Relaxed structures from a DFT study of MoBr3 adsorbed on Mo(110) precovered with 8.0 O per nm²

They can include metastable forms and reference structures, such as a clean host or a free molecule. Learned potentials proposed many of the starting structures, and made any amorphous part.

A slab (Br3Mo65O9), relaxed in rev-vdW-DF2 with the first 32 atoms held:
77
Lattice="10.9074 0 0 -3.6358 10.2836 0 0 0 22.5" pbc="T T F"
Mo 0 0 6
Mo 2.727 0 6
Mo 5.454 0 6
Mo 8.181 0 6
Mo -0.909 2.571 6
Mo 1.818 2.571 6
Mo 4.545 2.571 6
Mo 7.272 2.571 6
Mo -1.818 5.142 6
Mo 0.909 5.142 6
Mo 3.636 5.142 6
Mo 6.363 5.142 6
Mo -2.727 7.713 6
Mo 0 7.713 6
Mo 2.727 7.713 6
Mo 5.454 7.713 6
Mo 0.909 1.285 8.226
Mo 3.636 1.285 8.226
Mo 6.363 1.285 8.226
Mo 9.089 1.285 8.226
Mo 0 3.856 8.226
Mo 2.727 3.856 8.226
Mo 5.454 3.856 8.226
Mo 8.181 3.856 8.226
Mo -0.909 6.427 8.226
Mo 1.818 6.427 8.226
Mo 4.545 6.427 8.226
Mo 7.272 6.427 8.226
Mo -1.818 8.998 8.226
Mo 0.909 8.998 8.226
Mo 3.636 8.998 8.226
Mo 6.363 8.998 8.226
Mo 2.717 0.001 10.44
Mo 5.454 0.011 10.442
Mo 9.068 5.145 10.427
Mo 0.873 5.154 10.434
Mo 3.591 5.18 10.435
Mo 8.173 0.002 10.476
Mo 10.899 0.012 10.46
Mo -0.901 2.564 10.46
Mo 1.805 2.577 10.488
Mo 4.518 2.59 10.482
Mo 7.266 2.572 10.5
Mo 6.342 5.143 10.46
Mo -0.033 7.717 10.495
Mo 2.695 7.745 10.492
Mo 5.431 7.738 10.505
Mo 8.179 7.705 10.453
Mo 6.346 1.379 12.645
Mo -0.181 3.882 12.63
Mo 2.647 3.993 12.637
Mo 0.939 1.262 12.72
Mo 3.672 1.379 12.665
Mo 8.119 3.842 12.652
Mo 5.3 4.048 12.716
Mo -0.931 6.389 12.665
Mo 7.252 6.402 12.723
Mo 1.801 6.482 12.733
Mo 4.477 6.484 12.664
Mo -1.927 9.018 12.709
Mo 6.286 8.985 12.665
Mo 0.824 9.162 12.665
Mo 9.108 1.258 12.753
Mo 3.502 9.143 12.831
O 5.01 2.336 13.837
O 2.306 2.439 13.788
O 5.892 7.348 13.849
O 7.738 2.246 13.862
O -0.389 2.261 13.87
O 6.807 4.765 13.88
O 3.194 7.375 13.896
O 5.042 9.932 13.941
O -2.204 7.274 13.996
Mo -0.369 8.11 14.61
Br 0.445 5.675 15.029
Br 1.736 9.544 15.233
Br -2.052 10.002 15.243

A slab (Br3Mo65O9), relaxed in rev-vdW-DF2 with the first 32 atoms held:
77
Lattice="10.9074 0 0 -3.6358 10.2836 0 0 0 22.5" pbc="T T F"
Mo 0 0 6
Mo 2.727 0 6
Mo 5.454 0 6
Mo 8.181 0 6
Mo -0.909 2.571 6
Mo 1.818 2.571 6
Mo 4.545 2.571 6
Mo 7.272 2.571 6
Mo -1.818 5.142 6
Mo 0.909 5.142 6
Mo 3.636 5.142 6
Mo 6.363 5.142 6
Mo -2.727 7.713 6
Mo 0 7.713 6
Mo 2.727 7.713 6
Mo 5.454 7.713 6
Mo 0.909 1.285 8.226
Mo 3.636 1.285 8.226
Mo 6.363 1.285 8.226
Mo 9.089 1.285 8.226
Mo 0 3.856 8.226
Mo 2.727 3.856 8.226
Mo 5.454 3.856 8.226
Mo 8.181 3.856 8.226
Mo -0.909 6.427 8.226
Mo 1.818 6.427 8.226
Mo 4.545 6.427 8.226
Mo 7.272 6.427 8.226
Mo -1.818 8.998 8.226
Mo 0.909 8.998 8.226
Mo 3.636 8.998 8.226
Mo 6.363 8.998 8.226
Mo 5.452 0.007 10.422
Mo 8.19 0.001 10.446
Mo -0.894 2.558 10.448
Mo 9.072 5.14 10.423
Mo -0.067 7.747 10.438
Mo -0.911 10.281 10.44
Mo 0 0.002 10.462
Mo 1.81 2.567 10.507
Mo 4.517 2.578 10.483
Mo 7.266 2.573 10.504
Mo 0.906 5.142 10.476
Mo 3.607 5.17 10.474
Mo 6.335 5.155 10.467
Mo 2.717 7.732 10.475
Mo 5.445 7.726 10.511
Mo 8.175 7.709 10.45
Mo 1.709 6.562 12.531
Mo 3.682 1.349 12.646
Mo 6.368 1.352 12.646
Mo -0.963 6.372 12.636
Mo 0.953 1.264 12.704
Mo 9.15 1.262 12.75
Mo 8.137 3.836 12.656
Mo -0.16 3.883 12.666
Mo 5.308 4.019 12.683
Mo 7.234 6.398 12.714
Mo -1.883 9.026 12.734
Mo 6.313 8.994 12.666
Mo 0.881 9.082 12.658
Mo 3.538 9.163 12.723
Mo 4.453 6.506 12.815
Mo 2.725 4.034 12.852
O 5.054 2.3 13.825
O 2.323 2.389 13.803
O -0.364 2.22 13.893
O 7.757 2.237 13.851
O 6.819 4.75 13.867
O 2.951 5.724 13.905
O 5.876 7.372 13.882
O 5.049 9.926 13.913
O -2.216 7.305 13.973
Mo -0.297 7.953 14.587
Br -0.006 5.372 15.065
Br 2.11 8.967 15.14
Br -1.766 9.957 15.305

A slab (Br3Mo65O9), relaxed in rev-vdW-DF2 with the first 32 atoms held:
77
Lattice="10.9074 0 0 -3.6358 10.2836 0 0 0 22.5" pbc="T T F"
Mo 0 0 6
Mo 2.727 0 6
Mo 5.454 0 6
Mo 8.181 0 6
Mo -0.909 2.571 6
Mo 1.818 2.571 6
Mo 4.545 2.571 6
Mo 7.272 2.571 6
Mo -1.818 5.142 6
Mo 0.909 5.142 6
Mo 3.636 5.142 6
Mo 6.363 5.142 6
Mo -2.727 7.713 6
Mo 0 7.713 6
Mo 2.727 7.713 6
Mo 5.454 7.713 6
Mo 0.909 1.285 8.226
Mo 3.636 1.285 8.226
Mo 6.363 1.285 8.226
Mo 9.089 1.285 8.226
Mo 0 3.856 8.226
Mo 2.727 3.856 8.226
Mo 5.454 3.856 8.226
Mo 8.181 3.856 8.226
Mo -0.909 6.427 8.226
Mo 1.818 6.427 8.226
Mo 4.545 6.427 8.226
Mo 7.272 6.427 8.226
Mo -1.818 8.998 8.226
Mo 0.909 8.998 8.226
Mo 3.636 8.998 8.226
Mo 6.363 8.998 8.226
Mo 5.464 0.012 10.441
Mo 9.071 5.132 10.428
Mo 0.885 5.162 10.424
Mo 6.335 5.156 10.431
Mo 8.175 0 10.47
Mo 10.895 0.013 10.459
Mo -0.908 2.574 10.476
Mo 1.794 2.579 10.484
Mo 4.521 2.586 10.496
Mo 7.279 2.574 10.483
Mo 3.597 5.175 10.469
Mo -0.035 7.722 10.486
Mo 2.703 7.742 10.495
Mo 5.426 7.743 10.491
Mo 8.167 7.695 10.477
Mo -0.927 10.28 10.452
Mo 6.358 1.354 12.636
Mo 8.014 3.861 12.627
Mo -0.946 6.387 12.643
Mo 6.281 9.005 12.649
Mo 0.942 1.306 12.707
Mo 3.664 1.378 12.662
Mo -0.073 3.931 12.652
Mo 5.403 3.936 12.662
Mo 2.566 4.046 12.688
Mo 4.522 6.439 12.73
Mo 7.26 6.406 12.681
Mo 1.744 6.543 12.709
Mo -1.918 9.058 12.724
Mo 0.818 9.165 12.673
Mo 9.128 1.267 12.756
Mo 3.517 9.083 12.829
O 5.051 2.296 13.83
O 2.326 2.369 13.809
O -0.407 2.32 13.856
O 7.748 2.284 13.856
O 4.079 4.8 13.876
O 5.964 7.348 13.86
O 3.165 7.368 13.894
O 5.029 9.927 13.927
O -2.222 7.259 13.973
Mo -0.389 8.068 14.611
Br 0.372 5.627 15.05
Br 1.69 9.529 15.245
Br -2.052 9.956 15.269

A slab (Br3Mo65O9), relaxed in rev-vdW-DF2 with the first 32 atoms held:
77
Lattice="10.9074 0 0 -3.6358 10.2836 0 0 0 22.5" pbc="T T F"
Mo 0 0 6
Mo 2.727 0 6
Mo 5.454 0 6
Mo 8.181 0 6
Mo -0.909 2.571 6
Mo 1.818 2.571 6
Mo 4.545 2.571 6
Mo 7.272 2.571 6
Mo -1.818 5.142 6
Mo 0.909 5.142 6
Mo 3.636 5.142 6
Mo 6.363 5.142 6
Mo -2.727 7.713 6
Mo 0 7.713 6
Mo 2.727 7.713 6
Mo 5.454 7.713 6
Mo 0.909 1.285 8.226
Mo 3.636 1.285 8.226
Mo 6.363 1.285 8.226
Mo 9.089 1.285 8.226
Mo 0 3.856 8.226
Mo 2.727 3.856 8.226
Mo 5.454 3.856 8.226
Mo 8.181 3.856 8.226
Mo -0.909 6.427 8.226
Mo 1.818 6.427 8.226
Mo 4.545 6.427 8.226
Mo 7.272 6.427 8.226
Mo -1.818 8.998 8.226
Mo 0.909 8.998 8.226
Mo 3.636 8.998 8.226
Mo 6.363 8.998 8.226
Mo -0.908 2.579 10.449
Mo 4.523 2.587 10.444
Mo 3.626 5.171 10.425
Mo 7.259 10.277 10.434
Mo 2.681 0.015 10.451
Mo 5.412 0.018 10.471
Mo 8.15 0.028 10.499
Mo 1.786 2.611 10.464
Mo 7.265 2.589 10.483
Mo 0.907 5.149 10.462
Mo 6.372 5.137 10.455
Mo 9.085 5.142 10.461
Mo -0.032 7.724 10.491
Mo 2.7 7.737 10.493
Mo 5.448 7.716 10.492
Mo 8.179 7.712 10.456
Mo 3.526 1.372 12.589
Mo 2.759 3.948 12.637
Mo 5.377 3.979 12.627
Mo 6.265 8.961 12.635
Mo 9.021 1.208 12.662
Mo 0.779 1.272 12.65
Mo 6.183 1.324 12.729
Mo 8.201 3.8 12.713
Mo -0.052 3.934 12.733
Mo -0.919 6.507 12.658
Mo 1.83 6.493 12.738
Mo 4.533 6.521 12.661
Mo 3.494 9.044 12.735
Mo 0.736 9.12 12.72
Mo 7.311 6.378 12.75
Mo -1.933 9.071 12.764
O 7.631 2.158 13.828
O 6.826 4.734 13.871
O 5.943 7.35 13.869
O -2.235 7.393 13.903
O 0.462 7.445 13.867
O 3.24 7.385 13.919
O 5.008 9.9 13.874
O 2.152 10.004 13.91
O 1.499 4.779 14.001
Mo 1.444 2.746 14.576
Br 4.018 2.721 14.961
Br 1.171 0.147 15.136
Br -0.898 3.582 15.303

A slab (Br3Mo65O9), relaxed in rev-vdW-DF2 with the first 32 atoms held:
77
Lattice="10.9074 0 0 -3.6358 10.2836 0 0 0 22.5" pbc="T T F"
Mo 0 0 6
Mo 2.727 0 6
Mo 5.454 0 6
Mo 8.181 0 6
Mo -0.909 2.571 6
Mo 1.818 2.571 6
Mo 4.545 2.571 6
Mo 7.272 2.571 6
Mo -1.818 5.142 6
Mo 0.909 5.142 6
Mo 3.636 5.142 6
Mo 6.363 5.142 6
Mo -2.727 7.713 6
Mo 0 7.713 6
Mo 2.727 7.713 6
Mo 5.454 7.713 6
Mo 0.909 1.285 8.226
Mo 3.636 1.285 8.226
Mo 6.363 1.285 8.226
Mo 9.089 1.285 8.226
Mo 0 3.856 8.226
Mo 2.727 3.856 8.226
Mo 5.454 3.856 8.226
Mo 8.181 3.856 8.226
Mo -0.909 6.427 8.226
Mo 1.818 6.427 8.226
Mo 4.545 6.427 8.226
Mo 7.272 6.427 8.226
Mo -1.818 8.998 8.226
Mo 0.909 8.998 8.226
Mo 3.636 8.998 8.226
Mo 6.363 8.998 8.226
Mo 1.812 2.567 10.441
Mo 4.553 2.557 10.442
Mo 7.296 2.553 10.447
Mo 3.66 5.111 10.444
Mo 5.474 7.733 10.405
Mo 10.903 0.007 10.478
Mo 9.993 2.576 10.47
Mo -1.793 5.111 10.498
Mo 0.937 5.118 10.497
Mo 6.385 5.141 10.471
Mo -2.698 7.691 10.456
Mo 0.035 7.68 10.491
Mo 2.754 7.689 10.472
Mo -0.894 10.269 10.486
Mo 1.85 10.271 10.502
Mo 4.553 10.278 10.465
Mo 0.896 1.234 12.626
Mo 4.644 6.385 12.575
Mo 7.33 6.469 12.633
Mo 6.459 8.981 12.607
Mo 3.606 1.21 12.664
Mo 6.326 1.193 12.674
Mo 5.542 3.734 12.674
Mo 2.847 3.767 12.694
Mo 8.21 3.876 12.696
Mo 1.002 8.875 12.726
Mo 3.745 8.915 12.723
Mo -1.722 8.966 12.663
Mo 9.049 1.305 12.752
Mo 0.131 3.788 12.751
Mo 1.97 6.321 12.786
Mo -0.843 6.443 12.753
O 2.193 0.323 13.848
O 10.428 0.278 13.837
O 4.919 0.315 13.865
O 7.688 0.279 13.884
O 9.546 2.941 13.885
O 0.516 5.455 13.903
O 8.602 5.529 13.853
O 2.358 7.989 13.912
O -0.48 8.072 13.927
Mo 4.316 4.894 14.559
Br 5.866 7.056 14.939
Br 6.333 3.299 15.215
Br 2.442 3.344 15.299

A slab (Mo64O9), relaxed in rev-vdW-DF2 with the first 32 atoms held:
73
Lattice="10.9074 0 0 -3.6358 10.2836 0 0 0 22.5" pbc="T T F"
Mo 0 0 6
Mo 2.727 0 6
Mo 5.454 0 6
Mo 8.181 0 6
Mo -0.909 2.571 6
Mo 1.818 2.571 6
Mo 4.545 2.571 6
Mo 7.272 2.571 6
Mo -1.818 5.142 6
Mo 0.909 5.142 6
Mo 3.636 5.142 6
Mo 6.363 5.142 6
Mo -2.727 7.713 6
Mo 0 7.713 6
Mo 2.727 7.713 6
Mo 5.454 7.713 6
Mo 0.909 1.285 8.226
Mo 3.636 1.285 8.226
Mo 6.363 1.285 8.226
Mo 9.089 1.285 8.226
Mo 0 3.856 8.226
Mo 2.727 3.856 8.226
Mo 5.454 3.856 8.226
Mo 8.181 3.856 8.226
Mo -0.909 6.427 8.226
Mo 1.818 6.427 8.226
Mo 4.545 6.427 8.226
Mo 7.272 6.427 8.226
Mo -1.818 8.998 8.226
Mo 0.909 8.998 8.226
Mo 3.636 8.998 8.226
Mo 6.363 8.998 8.226
Mo 2.707 0.011 10.422
Mo 0.882 5.137 10.419
Mo 5.429 0.001 10.458
Mo 8.177 0.011 10.464
Mo 10.901 0.009 10.458
Mo 1.805 2.57 10.497
Mo 4.515 2.587 10.493
Mo 7.261 2.583 10.501
Mo 9.995 2.577 10.466
Mo 3.588 5.164 10.451
Mo 6.335 5.16 10.484
Mo 9.074 5.163 10.459
Mo -0.013 7.716 10.482
Mo 2.702 7.719 10.465
Mo 5.436 7.725 10.516
Mo 8.169 7.739 10.458
Mo -0.168 3.88 12.647
Mo -0.9 6.388 12.602
Mo 0.855 9.109 12.584
Mo 0.938 1.242 12.704
Mo 3.663 1.283 12.705
Mo 9.107 1.264 12.746
Mo 6.345 1.367 12.674
Mo 8.115 3.849 12.677
Mo 2.608 3.962 12.664
Mo 5.263 4.051 12.716
Mo 1.751 6.429 12.685
Mo 7.244 6.389 12.746
Mo 4.445 6.514 12.697
Mo -1.871 8.983 12.655
Mo 6.316 9 12.681
Mo 3.528 9.206 12.709
O 2.293 2.346 13.802
O 4.988 2.317 13.835
O -2.191 7.354 13.834
O 2.934 7.551 13.825
O 7.734 2.242 13.874
O -0.383 2.259 13.863
O 6.788 4.761 13.889
O 5.86 7.369 13.861
O 5.012 9.921 13.91
